Relaxed point defects in Ti2Ge3Si (Pmma)

Each is one defect in a periodic cell, named by the atoms that it adds and removes. Nearby atoms may have rearranged, and its site needn't be the most stable one. Unless it was free, the lattice is the bulk crystal's, which may come from another functional.

In in place of one Ti atom (Ge48InSi16Ti31), relaxed in r2SCAN:
96
Lattice="7.2783 -7.2206 0 14.5567 0 0 29.1133 0 14.2516" pbc="T T T"
Ge 10.016 -5.414 0.904
Ge 13.648 -5.414 0.9
Ge 17.29 -5.414 0.9
Ge 20.923 -5.414 0.904
Ge 6.371 -1.802 0.888
Ge 10.011 -1.802 0.888
Ge 13.649 -1.806 0.888
Ge 17.289 -1.806 0.888
Ti 15.469 -7.217 1.529
Ti 22.747 -7.219 1.531
Ti 8.191 -3.609 1.531
Ti 11.831 -3.607 1.531
Ti 15.469 -3.611 1.529
Ti 19.108 -3.607 1.532
Ti 4.552 -0.001 1.531
Ti 11.829 0 1.532
Si 11.83 -1.804 3.547
Si 19.108 -1.804 3.547
Ge 17.29 -7.217 3.556
Ge 28.205 -7.217 3.556
Si 15.469 -5.414 3.554
Si 19.117 -5.414 3.559
Si 22.748 -5.414 3.551
Si 26.377 -5.414 3.559
Ge 13.648 -3.611 3.556
Ge 17.29 -3.611 3.556
Ge 20.928 -3.604 3.551
Ge 24.567 -3.604 3.551
Si 15.469 -1.811 3.552
Si 22.747 -1.797 3.552
Ge 13.65 -0.003 3.551
Ge 17.289 -0.004 3.551
Ti 17.276 -5.414 5.583
Ti 20.909 -5.414 5.564
Ti 24.586 -5.414 5.564
Ti 28.218 -5.414 5.583
Ti 13.65 -1.812 5.57
Ti 17.288 -1.812 5.57
Ti 20.928 -1.795 5.57
Ti 24.567 -1.795 5.57
Ge 19.092 -3.607 6.209
Ge 22.747 -3.587 6.171
Ge 26.402 -3.607 6.209
Ge 30.026 -3.606 6.248
Ge 15.469 -0.02 6.171
Ge 19.124 -0.001 6.209
Ge 22.747 -0.002 6.247
Ge 26.37 -0.001 6.208
Ge 28.201 -7.21 8.009
Ge 31.85 -7.21 8.009
Ge 28.201 -3.618 8.009
Ge 31.85 -3.618 8.009
Ge 20.889 -3.53 7.951
Ge 24.605 -3.531 7.952
Ge 17.327 -0.076 7.952
Ge 28.167 -0.078 7.951
In 37.301 -5.414 8.648
Ti 26.366 -5.414 8.676
Ti 30.026 -5.414 8.675
Ti 33.685 -5.414 8.676
Ti 22.748 -1.786 8.687
Ti 26.386 -1.804 8.667
Ti 30.026 -1.822 8.687
Ti 33.665 -1.803 8.667
Ge 30.026 -7.212 10.708
Si 28.2 -5.414 10.71
Si 31.852 -5.414 10.71
Ge 26.394 -3.598 10.699
Ge 30.026 -3.616 10.708
Ge 33.657 -3.598 10.698
Si 24.571 -1.788 10.712
Si 28.202 -1.82 10.712
Si 31.85 -1.82 10.712
Si 35.48 -1.788 10.712
Ge 26.379 -0.009 10.698
Ge 33.673 -0.009 10.698
Si 35.423 -5.414 10.772
Si 39.185 -5.414 10.771
Ge 37.304 -3.551 10.765
Ge 30.026 -0.057 10.765
Ti 35.483 -7.218 12.734
Ti 39.125 -7.218 12.734
Ti 42.763 -7.215 12.736
Ti 46.402 -7.215 12.736
Ti 31.845 -3.613 12.736
Ti 35.483 -3.61 12.734
Ti 39.125 -3.61 12.734
Ti 42.763 -3.613 12.736
Ge 33.663 -5.414 13.376
Ge 37.304 -5.414 13.403
Ge 40.945 -5.414 13.376
Ge 44.582 -5.414 13.384
Ge 30.026 -1.809 13.368
Ge 33.665 -1.804 13.366
Ge 37.304 -1.799 13.368
Ge 40.943 -1.804 13.366

In in place of one Ge atom (Ge47InSi16Ti32), relaxed in r2SCAN:
96
Lattice="7.2783 -7.2206 0 14.5567 0 0 29.1133 0 14.2516" pbc="T T T"
Ge 10.003 -5.413 0.881
Ge 13.65 -5.415 0.9
Ge 17.283 -5.415 0.9
Ge 20.93 -5.413 0.881
Ge 6.371 -1.806 0.9
Ge 10.005 -1.806 0.9
Ge 13.652 -1.807 0.881
Ge 17.281 -1.807 0.881
Ti 8.188 -3.606 1.542
Ti 11.827 -3.61 1.536
Ti 15.466 -3.614 1.542
Ti 19.106 -3.61 1.536
Ti 4.548 0 1.531
Ti 8.188 0 1.538
Ti 11.828 0 1.531
Ti 15.466 0 1.533
Si 15.466 -5.416 3.562
Si 19.107 -5.416 3.56
Si 22.745 -5.415 3.563
Si 26.383 -5.416 3.56
Ge 13.646 -3.609 3.566
Ge 17.287 -3.609 3.566
Ge 20.924 -3.611 3.566
Ge 24.565 -3.611 3.566
Si 11.828 -1.804 3.56
Si 15.466 -1.805 3.563
Si 19.104 -1.804 3.56
Si 22.745 -1.805 3.562
Ge 10.009 0 3.564
Ge 13.646 0 3.561
Ge 17.286 0 3.561
Ge 20.924 0 3.564
Ti 17.288 -5.42 5.589
Ti 20.924 -5.416 5.59
Ti 24.566 -5.416 5.59
Ti 28.202 -5.42 5.589
Ti 13.645 -1.805 5.59
Ti 17.287 -1.805 5.59
Ti 20.923 -1.801 5.589
Ti 24.566 -1.801 5.589
Ge 19.106 -3.61 6.223
Ge 22.745 -3.608 6.241
Ge 26.384 -3.61 6.223
Ge 30.023 -3.613 6.241
Ge 15.466 0 6.24
Ge 19.099 0 6.246
Ge 22.745 0 6.236
Ge 26.391 0 6.246
Ge 20.913 -3.594 8.003
Ge 24.576 -3.594 8.003
Ge 28.192 -3.626 8.003
Ge 31.854 -3.626 8.003
Ge 17.268 0 8.033
Ge 20.924 0 8.01
Ge 24.565 0 8.01
Ge 28.222 0 8.033
Ti 37.301 -5.35 8.591
Ti 30.023 -1.871 8.591
Ti 26.386 -5.418 8.655
Ti 30.023 -5.422 8.655
Ti 33.66 -5.418 8.655
Ti 22.745 -1.798 8.655
Ti 26.382 -1.803 8.655
Ti 33.664 -1.803 8.655
Si 28.209 -5.42 10.692
Si 31.837 -5.42 10.692
Si 35.439 -5.375 10.692
Si 39.164 -5.375 10.692
Ge 26.384 -3.61 10.686
Ge 30.023 -3.612 10.677
Ge 33.662 -3.61 10.686
Ge 37.301 -3.608 10.677
Si 24.558 -1.801 10.692
Si 28.16 -1.846 10.692
Si 31.886 -1.846 10.692
Si 35.488 -1.801 10.692
Ge 22.745 0 10.688
Ge 26.376 0 10.692
In 30.023 0 10.69
Ge 33.671 0 10.692
Ti 31.839 -3.611 12.72
Ti 35.485 -3.609 12.72
Ti 39.118 -3.609 12.72
Ti 42.764 -3.611 12.72
Ti 35.488 0 12.722
Ti 39.115 0 12.722
Ti 28.13 0 12.782
Ti 31.916 0 12.782
Ge 37.301 -5.443 13.341
Ge 30.023 -1.778 13.341
Ge 33.647 -5.402 13.376
Ge 40.956 -5.402 13.376
Ge 44.58 -5.413 13.37
Ge 33.678 -1.818 13.376
Ge 37.301 -1.808 13.37
Ge 40.925 -1.818 13.376

In in place of one Si atom (Ge48InSi15Ti32), relaxed in r2SCAN:
96
Lattice="7.2783 -7.2206 0 14.5567 0 0 29.1133 0 14.2516" pbc="T T T"
Ge 9.991 -5.414 0.896
Ge 13.648 -5.414 0.886
Ge 17.29 -5.414 0.887
Ge 20.948 -5.414 0.9
Ge 6.358 -1.783 0.873
Ge 10.024 -1.783 0.874
Ge 13.636 -1.824 0.873
Ge 17.303 -1.824 0.874
Ti 11.832 -7.216 1.532
Ti 15.469 -7.211 1.533
Ti 19.107 -7.216 1.531
Ti 11.832 -3.612 1.532
Ti 15.469 -3.617 1.533
Ti 19.107 -3.612 1.531
Ti 8.191 -3.528 1.459
Ti 15.469 -0.079 1.46
Ge 17.283 -7.215 3.569
Ge 28.213 -7.215 3.569
Si 15.469 -5.414 3.563
Si 19.103 -5.414 3.571
In 22.748 -5.414 3.569
Si 26.392 -5.414 3.572
Ge 13.655 -3.613 3.569
Ge 17.283 -3.613 3.569
Ge 20.868 -3.551 3.569
Ge 24.628 -3.552 3.569
Si 11.83 -1.803 3.564
Si 15.469 -1.803 3.551
Si 19.108 -1.804 3.563
Si 22.748 -1.804 3.55
Ge 13.589 -0.056 3.569
Ge 17.349 -0.056 3.569
Ti 17.282 -5.414 5.601
Ti 28.213 -5.414 5.602
Ti 13.654 -1.805 5.602
Ti 17.284 -1.805 5.602
Ti 20.932 -1.802 5.602
Ti 24.563 -1.803 5.602
Ti 20.84 -5.414 5.672
Ti 24.655 -5.414 5.673
Ge 22.747 -7.19 6.227
Ge 22.747 -3.638 6.23
Ge 30.026 -3.607 6.246
Ge 22.748 -0.001 6.246
Ge 19.09 -3.593 6.256
Ge 26.405 -3.593 6.254
Ge 19.127 -0.014 6.255
Ge 26.368 -0.014 6.255
Ge 20.93 -3.606 8.014
Ge 24.565 -3.607 8.012
Ge 28.21 -3.607 8.028
Ge 31.842 -3.607 8.03
Ge 17.286 -0.001 8.011
Ge 20.931 -0.001 8.029
Ge 24.563 0 8.029
Ge 28.209 -0.001 8.012
Ti 26.387 -5.414 8.655
Ti 30.026 -5.414 8.66
Ti 33.665 -5.414 8.654
Ti 37.304 -5.414 8.656
Ti 22.747 -1.801 8.666
Ti 26.386 -1.803 8.66
Ti 30.026 -1.806 8.666
Ti 33.665 -1.804 8.66
Ge 30.026 -7.218 10.688
Ge 33.666 -7.217 10.684
Ge 40.942 -7.218 10.685
Si 28.205 -5.414 10.688
Si 31.846 -5.414 10.688
Si 35.484 -5.414 10.686
Si 39.124 -5.414 10.686
Ge 26.385 -3.61 10.684
Ge 30.026 -3.61 10.688
Ge 33.666 -3.611 10.684
Ge 37.304 -3.608 10.687
Si 24.568 -1.804 10.691
Si 28.205 -1.803 10.69
Si 31.846 -1.803 10.691
Si 35.483 -1.804 10.691
Ge 30.026 0.001 10.687
Ti 35.483 -7.219 12.711
Ti 39.125 -7.219 12.712
Ti 42.76 -7.214 12.71
Ti 46.404 -7.214 12.71
Ti 31.847 -3.614 12.71
Ti 35.483 -3.608 12.711
Ti 39.125 -3.609 12.711
Ti 42.761 -3.614 12.71
Ge 33.665 -1.804 13.345
Ge 40.943 -1.804 13.344
Ge 33.671 -5.414 13.374
Ge 37.303 -5.414 13.36
Ge 40.937 -5.414 13.371
Ge 44.582 -5.414 13.365
Ge 30.026 -1.807 13.365
Ge 37.304 -1.8 13.365
